Relaxed structures from a DFT study of an O vacancy in amorphous In-Ga-Zn oxide (In:Ga:Zn = 3:1:1)

They can include metastable forms and reference structures, such as a clean host or a free molecule. Learned potentials proposed many of the starting structures, and made any amorphous part.

A periodic cell (Ga14In42O97Zn14), relaxed in HSE06:
167
Lattice="13.0672 0 0 0 13.0672 0 0 0 13.0672" pbc="T T T"
O 3.593 5.346 0.036
O 4.327 11.079 0.004
O 3.684 2.614 0.082
Ga 5.386 2.017 0.2
Ga 0.077 8.635 0.311
Ga 12.499 3.775 0.435
O 6.541 9.155 0.449
O 0.259 10.403 0.44
O 6.894 2.876 0.841
O 1.133 3.028 0.788
O 11.864 1.985 0.967
In 2.52 7.06 1.015
O 9.277 1.137 1.253
In 8.159 8.249 1.324
In 4.641 9.464 1.306
O 5.594 0.608 1.352
O 9.092 4.363 1.392
Zn 4.223 12.378 1.398
O 2.448 0.132 1.453
In 2.852 3.929 1.51
In 7.093 4.894 1.456
In 9.73 11.315 1.543
In 0.386 12.199 1.673
O 11.861 4.901 1.797
O 0.538 7.83 1.852
In 7.433 0.907 2.13
O 11.335 12.409 2.136
Ga 10.879 1.139 2.246
O 9.653 9.373 2.27
O 2.082 5.614 2.42
O 7.907 11.82 2.429
O 3.164 8.499 2.515
Ga 10.095 5.224 2.661
O 8.723 6.764 2.707
O 4.931 11.012 2.784
In 0.112 6.104 3.038
O 6.812 8.758 3.049
O 3.608 2.84 3.098
Zn 1.176 9.208 3.094
Ga 6.743 10.591 3.161
O 0.439 0.683 3.311
In 2.476 1.134 3.345
O 0.899 11.016 3.3
O 6.591 4.866 3.429
O 11.172 6.49 3.83
O 10.933 1.883 3.897
O 7.601 1.512 4.048
In 9.852 8.16 4.011
In 6.871 6.83 4.22
O 9.513 4.442 4.302
O 0.962 7.711 4.436
In 12.887 2.392 4.51
O 0.161 4.516 4.525
In 3.071 7.821 4.649
O 3.664 0.206 4.737
Zn 0.297 12.177 4.675
In 7.577 3.59 4.806
Zn 4.235 3.056 4.862
O 4.902 6.999 4.874
O 6.536 11.136 4.949
In 4.362 11.379 4.909
O 11.212 9.257 5.114
Zn 7.328 13.009 5.116
O 1.692 2.019 5.294
O 3.221 9.753 5.364
In 11.151 5.039 5.474
O 8.179 8.006 5.502
O 11.771 12.728 5.624
In 10.255 1.31 5.848
O 9.128 12.601 5.831
O 5.846 2.828 5.854
Zn 12.736 8.182 5.886
In 10.545 11.01 5.946
O 6.924 5.506 6.031
O 3.354 4.235 6.113
O 11.611 3.067 6.204
In 1.367 5.092 6.18
Zn 7.239 9.639 6.21
O 1.14 11.998 6.488
O 8.441 2.519 6.59
In 4.782 5.85 6.604
O 12.588 6.235 6.56
O 2.643 6.747 6.575
In 2.481 0.632 6.655
O 6.687 0.117 7.012
O 3.725 11.944 7.084
Ga 6.642 1.967 7.248
O 9.921 5.543 7.239
O 8.833 10.298 7.174
In 2.349 10.359 7.16
In 7.96 6.577 7.422
O 0.721 9.053 7.371
O 5.931 10.089 7.561
Zn 8.377 12.194 7.642
Zn 9.371 3.774 7.676
In 12.519 12.707 7.711
O 10.961 1.118 7.928
O 11.322 11.043 7.865
Zn 5.445 11.95 7.924
O 3.609 1.86 8.002
Zn 12.362 2.617 7.964
Ga 3.256 3.679 7.996
O 0.767 1.248 8.105
O 1.466 4.156 8.105
O 5.653 7.25 8.14
Zn 1.828 7.487 8.192
O 11.128 8.307 8.217
O 4.678 4.771 8.397
In 11.641 6.268 8.448
Ga 9.574 9.253 8.51
O 3.175 8.925 8.612
Ga 5.044 8.926 8.622
O 8.439 7.878 8.943
In 12.533 9.737 8.884
O 6.366 2.14 9.056
O 7.408 5.348 9.172
O 11.977 4.084 9.258
O 9.43 3.163 9.441
O 0.448 6.778 9.411
O 8.569 12.775 9.418
Zn 9.833 1.238 9.544
O 0.396 11.798 9.547
Ga 5.573 5.992 9.615
O 5.189 12.566 9.746
Zn 1.218 0.533 9.861
In 4.269 1.557 9.937
O 9.734 10.102 10.134
In 0.819 3.855 10.178
O 2.941 3.45 10.344
In 7.356 3.509 10.34
O 10.704 6.138 10.407
O 3.77 6.457 10.45
O 5.098 9.578 10.421
Ga 10.487 4.235 10.595
In 6.98 0.252 10.701
In 8.508 6.591 10.701
O 10.647 0.102 10.938
O 12.48 9.41 10.901
O 2.82 0.322 11.003
O 6.477 7.25 11.022
O 2.382 10.262 11.048
Ga 9.408 11.743 10.977
O 0.5 1.948 11.062
In 3.171 8.366 11.07
In 4.017 11.498 11.101
O 5.604 4.666 11.159
Ga 3.737 4.748 11.342
In 12.772 6.726 11.339
O 8.201 1.835 11.413
In 6.92 9.425 11.512
In 0.562 11.101 11.547
O 7.587 11.444 11.509
O 5.511 1.439 11.557
O 8.724 4.656 11.563
In 10.55 9.15 11.824
O 0.179 4.822 11.964
In 11.871 1.172 12.114
O 11.008 3.224 12.068
O 8.719 8.181 12.218
O 1.41 7.716 12.326
O 10.12 10.997 12.639
O 0.37 12.909 12.699
In 1.975 1.387 12.752
In 5.627 6.423 12.763
O 11.656 7.72 12.818
In 9.042 2.868 13.016
O 4.126 7.958 12.973
